Relaxed structures from a DFT study of the recoil ejection of F from the surface of initially bare TiN(100), then modified (N replaced by 3 F: 5.6 per nm²)

They can include metastable forms, forms that only their symmetry keeps from distorting, and reference structures, such as a clean host or a free molecule. Many lattices were held, and may come from another functional. Learned potentials proposed many of the starting structures, and made any amorphous part.

A slab (12 F, 28 N and 32 Ti atoms), relaxed in r2SCAN with the first 32 atoms held:
72
Lattice="8.4487 0 0 0 8.4487 0 0 0 22.9" pbc="T T F"
N 0 0 2
Ti 2.112 0 2
N 4.224 0 2
Ti 6.337 0 2
Ti 0 2.112 2
N 2.112 2.112 2
Ti 4.224 2.112 2
N 6.337 2.112 2
N 0 4.224 2
Ti 2.112 4.224 2
N 4.224 4.224 2
Ti 6.337 4.224 2
Ti 0 6.337 2
N 2.112 6.337 2
Ti 4.224 6.337 2
N 6.337 6.337 2
Ti 0 0 4.112
N 2.112 0 4.112
Ti 4.224 0 4.112
N 6.337 0 4.112
N 0 2.112 4.112
Ti 2.112 2.112 4.112
N 4.224 2.112 4.112
Ti 6.337 2.112 4.112
Ti 0 4.224 4.112
N 2.112 4.224 4.112
Ti 4.224 4.224 4.112
N 6.337 4.224 4.112
N 0 6.337 4.112
Ti 2.112 6.337 4.112
N 4.224 6.337 4.112
Ti 6.337 6.337 4.112
Ti 6.337 4.292 6.12
Ti 2.112 8.38 6.119
Ti 0 6.336 6.196
N 2.112 6.343 6.202
Ti 4.224 6.336 6.196
N 6.337 6.33 6.202
Ti 0 2.112 6.27
N 2.112 2.082 6.277
Ti 4.225 2.112 6.27
N 6.337 2.142 6.277
N 4.25 4.239 6.298
N 8.423 4.239 6.298
N 0.026 8.433 6.297
N 4.198 8.433 6.297
Ti 2.112 4.263 6.389
Ti 6.336 8.409 6.389
F 0 6.335 8.287
F 4.224 6.335 8.287
F 2.112 0.03 8.356
Ti 4.363 0.099 8.411
Ti 8.31 0.099 8.411
Ti 6.337 2.007 8.391
N 0 2.111 8.371
N 4.224 2.111 8.371
Ti 2.112 2.214 8.39
Ti 0.138 4.122 8.411
Ti 4.086 4.122 8.411
F 6.337 4.193 8.356
N 2.112 4.321 8.425
N 6.337 8.349 8.426
F 0.126 4.253 10.402
Ti 2.112 4.325 10.359
F 4.098 4.253 10.402
Ti 6.336 8.342 10.361
F 4.351 8.411 10.401
F 8.322 8.411 10.401
F 6.337 1.846 10.455
F 2.112 2.369 10.453
F 2.112 5.962 11.086
F 6.336 6.711 11.102
